Relaxed point defects in TaNi3 (I4/mmm)

Each is one defect in a periodic cell, named by the atoms that it adds and removes. Nearby atoms may have rearranged, and its site needn't be the most stable one. Unless it was free, the lattice is the bulk crystal's, which may come from another functional.

One Ta vacancy (Ni48Ta15), relaxed in r2SCAN:
63
Lattice="7.1973 7.1973 0 -7.1973 7.1973 0 0 -7.1973 7.4161" pbc="T T T"
Ni -1.746 1.746 0
Ni 1.746 1.746 0
Ta -3.599 3.599 0
Ta 0 3.582 0
Ta 3.599 3.599 0
Ni -1.797 5.4 0
Ni 1.797 5.4 0
Ni -5.452 5.452 0
Ni 5.452 5.452 0
Ta -3.616 7.197 0
Ta 0 7.197 0
Ta 3.616 7.197 0
Ni -1.797 8.995 0
Ni 1.797 8.995 0
Ta 0 10.813 0
Ni 0 -1.77 1.854
Ni -1.77 0 1.854
Ni 1.77 0 1.854
Ni -3.6 1.799 1.855
Ni 0 1.77 1.854
Ni 3.6 1.799 1.855
Ni -5.399 3.597 1.855
Ni -1.799 3.6 1.855
Ni 1.799 3.6 1.855
Ni 5.399 3.597 1.855
Ni -3.597 5.399 1.855
Ni 0 5.4 1.856
Ni 3.597 5.399 1.855
Ni -1.797 7.197 1.856
Ni 1.797 7.197 1.856
Ni 0 8.995 1.856
Ni 0 -3.599 3.708
Ni -3.599 0 3.708
Ni 0 0 3.698
Ni 3.599 0 3.708
Ta -5.403 1.794 3.727
Ta -1.794 1.794 3.689
Ta 1.794 1.794 3.689
Ta 5.403 1.794 3.727
Ni -3.599 3.599 3.708
Ni 0 3.599 3.708
Ni 3.599 3.599 3.708
Ta -5.403 5.403 3.689
Ta -1.794 5.403 3.727
Ta 1.794 5.403 3.727
Ta 5.403 5.403 3.689
Ni 0 7.197 3.719
Ni -1.799 -3.597 5.561
Ni 1.799 -3.597 5.561
Ni -3.597 -1.799 5.561
Ni 0 -1.797 5.56
Ni 3.597 -1.799 5.561
Ni -1.797 0 5.56
Ni 1.797 0 5.56
Ni -3.597 1.799 5.561
Ni 0 1.797 5.56
Ni 3.597 1.799 5.561
Ni -1.799 3.597 5.561
Ni 1.799 3.597 5.561
Ni 0 5.428 5.562
Ni -1.77 7.197 5.562
Ni 1.77 7.197 5.562
Ni 0 8.967 5.562

One Ni vacancy (Ni47Ta16), relaxed in r2SCAN:
63
Lattice="7.1973 7.1973 0 -7.1973 7.1973 0 0 -7.1973 7.4161" pbc="T T T"
Ta -3.599 3.599 0
Ta 0 3.599 0
Ta 3.599 3.599 0
Ni -1.803 5.394 0.021
Ni 1.803 5.394 0.021
Ta -3.599 7.197 0
Ta 0 7.197 0.012
Ta 3.599 7.197 0
Ni -1.803 9 0.021
Ni 1.803 9 0.021
Ta 0 10.796 0
Ni 0 1.785 1.838
Ni -5.412 7.197 1.838
Ni 5.412 7.197 1.838
Ni 0 12.609 1.838
Ni -3.587 1.799 1.862
Ni 3.587 1.799 1.862
Ni -5.398 3.61 1.862
Ni -1.799 3.587 1.862
Ni 1.799 3.587 1.862
Ni 5.398 3.61 1.862
Ni -3.61 5.398 1.862
Ni 0 5.39 1.865
Ni 3.61 5.398 1.862
Ni -1.807 7.197 1.865
Ni 1.807 7.197 1.865
Ni 0 9.004 1.865
Ni 0 -3.578 3.708
Ta -1.749 -1.749 3.708
Ta 1.749 -1.749 3.708
Ni -3.578 0 3.708
Ni 3.578 0 3.708
Ta -1.749 1.749 3.708
Ta 1.749 1.749 3.708
Ta -5.391 1.806 3.708
Ta 5.391 1.806 3.708
Ni -3.599 3.599 3.708
Ni 0 3.578 3.708
Ni 3.599 3.599 3.708
Ta -1.806 5.391 3.708
Ta 1.806 5.391 3.708
Ni 0 7.197 3.708
Ni -1.799 -3.587 5.554
Ni 1.799 -3.587 5.554
Ni -3.587 -1.799 5.554
Ni 0 -1.785 5.578
Ni 3.587 -1.799 5.554
Ni -1.785 0 5.578
Ni 1.785 0 5.578
Ni -3.587 1.799 5.554
Ni 0 1.785 5.578
Ni 3.587 1.799 5.554
Ni -1.799 3.587 5.554
Ni 1.799 3.587 5.554
Ni 0 5.39 5.551
Ni -1.807 7.197 5.551
Ni 1.807 7.197 5.551
Ni 0 9.004 5.551
Ni -5.394 1.803 7.395
Ni 5.394 1.803 7.395
Ni -1.803 5.394 7.395
Ni 1.803 5.394 7.395
Ta 0 7.197 7.404
